Relaxed crystal structures

Lu3PdAl3Ge2 (P-62m), relaxed in r2SCAN+rVV10:
{"group": "P-62m", "cell": {"a": 6.796, "c": 4.163}, "sites": [["Lu", "3f", 0.4163, 0, 0], ["Pd", "1a", 0, 0, 0], ["Al", "3g", 0.7646, 0, 0.5], ["Ge", "2d", "1/3", "2/3", 0.5]]}

TiGe (Cmcm), relaxed in r2SCAN+rVV10:
{"group": "Cmcm", "cell": {"a": 3.605, "b": 9.553, "c": 3.679}, "sites": [["Ti", "4c", 0, 0.139, 0.25], ["Ge", "4c", 0, 0.4064, 0.25]]}
